Relaxed crystal structures

HfB2O5 (P21/c), relaxed in r2SCAN0:
{"group": "P2_1/c", "cell": {"a": 4.365, "b": 6.869, "c": 8.923, "beta": 90.73}, "sites": [["Hf", "4e", 0.0012, 0.1127, 0.1709], ["B", "4e", 0.464, 0.087, 0.6663], ["B", "4e", 0.4727, 0.7293, 0.5765], ["O", "4e", 0.2136, 0.5906, 0.8205], ["O", "4e", 0.2316, 0.5973, 0.5323], ["O", "4e", 0.3057, 0.1551, 0.808], ["O", "4e", 0.3301, 0.6045, 0.1502], ["O", "4e", 0.3474, 0.2217, 0.5546]]}

Zn2HfO4 (C2/m), relaxed in r2SCAN0:
{"group": "C2/m", "cell": {"a": 11.05, "b": 3.243, "c": 5.168, "beta": 107.25}, "sites": [["Zn", "4i", 0.3356, 0, 0.412], ["Hf", "2a", 0, 0, 0], ["O", "4i", 0.1463, 0, 0.3634], ["O", "4i", 0.4182, 0, 0.1416]]}

Zn2HfO4 (P4122), relaxed in r2SCAN0:
{"group": "P4_122", "cell": {"a": 6.144, "c": 8.583}, "sites": [["Zn", "4a", 0, 0.2223, 0], ["Hf", "4b", 0.5, 0.2279, 0], ["Zn", "4c", 0.2555, 0.2555, 0.375], ["O", "8d", 0.9926, 0.7461, 0.2572], ["O", "8d", 0.5218, 0.2587, 0.2402]]}

Ca3(BO3)2 (R-3c), relaxed in r2SCAN0:
{"group": "R-3c", "cell": {"a": 8.589, "c": 11.743}, "sites": [["Ca", "18e", 0.3586, 0, 0.25], ["B", "12c", 0, 0, 0.1173], ["O", "36f", 0.0131, 0.166, 0.385]]}
